Relaxed point defects in BiScO3 (R3c)

Each is one defect in a periodic cell, named by the atoms that it adds and removes. Nearby atoms may have rearranged, and its site needn't be the most stable one. Unless it was free, the lattice is the bulk crystal's, which may come from another functional.

One O vacancy (Bi12O35Sc12), relaxed in r2SCAN:
59
Lattice="5.7554 -6.6457 -4.8077 -5.7554 -6.6457 -4.8077 8.633 21.5986 4.8077" pbc="T T T"
Bi -0.009 -9.925 -7.21
Bi 2.889 -5.056 -7.209
Sc -2.907 -8.306 -6.475
Sc 2.937 -8.343 -6.495
O -2.409 -6.498 -5.622
O 3.302 -6.545 -5.576
O 1.314 -4.631 -5.618
O 3.973 -3.863 -5.609
O 4.185 0.386 -5.615
Bi 0.05 -6.646 -4.884
Bi -5.695 -6.613 -4.814
Bi 2.862 -1.674 -4.76
Bi 5.776 3.336 -4.796
Sc -2.848 -4.964 -4.111
Sc 2.908 -4.994 -4.112
Sc -0.011 -0.011 -4.09
Sc 5.725 0.009 -4.102
Sc 8.609 5.089 -4.04
O -3.314 -3.185 -3.199
O 2.463 -3.223 -3.165
O 4.413 -1.274 -3.186
O -1.46 -1.083 -3.208
O 1.771 -0.511 -3.189
O 7.436 -0.531 -3.16
O -0.432 1.797 -3.199
O 5.283 1.794 -3.189
O 1.54 3.721 -3.212
O 7.351 3.654 -3.232
O 4.686 4.495 -3.217
O 7.552 9.488 -3.199
O 8.164 6.806 -3.147
Bi 2.894 1.662 -2.402
Bi 5.774 6.683 -2.391
Sc 2.834 8.174 -1.806
Sc -0.021 3.308 -1.696
Sc 5.759 3.333 -1.693
Sc 8.634 8.35 -1.694
O 1.315 2.027 -0.787
O 3.969 2.836 -0.822
O 0.39 5.099 -0.793
O 6.208 5.145 -0.819
O 4.215 7.089 -0.816
O 1.123 7.771 -0.798
O 6.855 7.859 -0.784
O 9.102 10.127 -0.804
O 7.084 12.005 -0.8
O 9.742 12.813 -0.793
O 12.841 11.965 -0.728
O 4.023 12.834 -0.653
Bi 5.777 9.962 0.014
Bi 2.847 5.019 0.053
Sc 8.652 11.623 0.692
O 4.614 11.105 1.617
O 8.184 13.405 1.58
O 4.446 15.334 1.593
O 10.165 15.346 1.581
O 7.531 16.072 1.594
Bi 5.701 13.25 2.414
Bi 8.759 17.98 2.527
